Relaxed crystal structures

NaH2Cl (P63/mmc), relaxed in r2SCAN:
{"group": "P6_3/mmc", "cell": {"a": 4.935, "c": 5.628}, "sites": [["Na", "2c", "1/3", "2/3", 0.25], ["Cl", "2d", "1/3", "2/3", 0.75], ["H", "4e", 0, 0, 0.0658]]}

NaBH4 (P63mc), relaxed in r2SCAN:
{"group": "P6_3mc", "cell": {"a": 4.598, "c": 6.453}, "sites": [["Na", "2b", "1/3", "2/3", 0], ["B", "2b", "1/3", "2/3", 0.4159], ["H", "2b", "1/3", "2/3", 0.6039], ["H", "6c", 0.189, -0.189, 0.3521]]}

NaGaH4 (I-42m), relaxed in r2SCAN:
{"group": "I-42m", "cell": {"a": 4.923, "c": 6.307}, "sites": [["Na", "2b", 0, 0, 0.5], ["Ga", "2a", 0, 0, 0], ["H", "8i", 0.1841, 0.1841, 0.1474]]}

NaBH4 (R3m), relaxed in r2SCAN:
{"group": "R3m", "cell": {"a": 4.499, "c": 30.809}, "sites": [["Na", "3a", 0, 0, 0], ["Na", "3a", 0, 0, 0.2225], ["Na", "3a", 0, 0, 0.781], ["B", "3a", 0, 0, 0.0901], ["B", "3a", 0, 0, 0.3089], ["B", "3a", 0, 0, 0.867], ["H", "3a", 0, 0, 0.1297], ["H", "3a", 0, 0, 0.3483], ["H", "3a", 0, 0, 0.9064], ["H", "9b", 0.1475, -0.1475, 0.0769], ["H", "9b", 0.1474, -0.1474, 0.2955], ["H", "9b", -0.1474, 0.1474, 0.8536]]}

NaBH4 (R3), relaxed in r2SCAN:
{"group": "R3", "cell": {"a": 4.41, "c": 11.233}, "sites": [["Na", "3a", 0, 0, 0], ["B", "3a", 0, 0, 0.232], ["H", "3a", 0, 0, 0.3407], ["H", "9b", 0.2527, -0.0136, 0.1944]]}
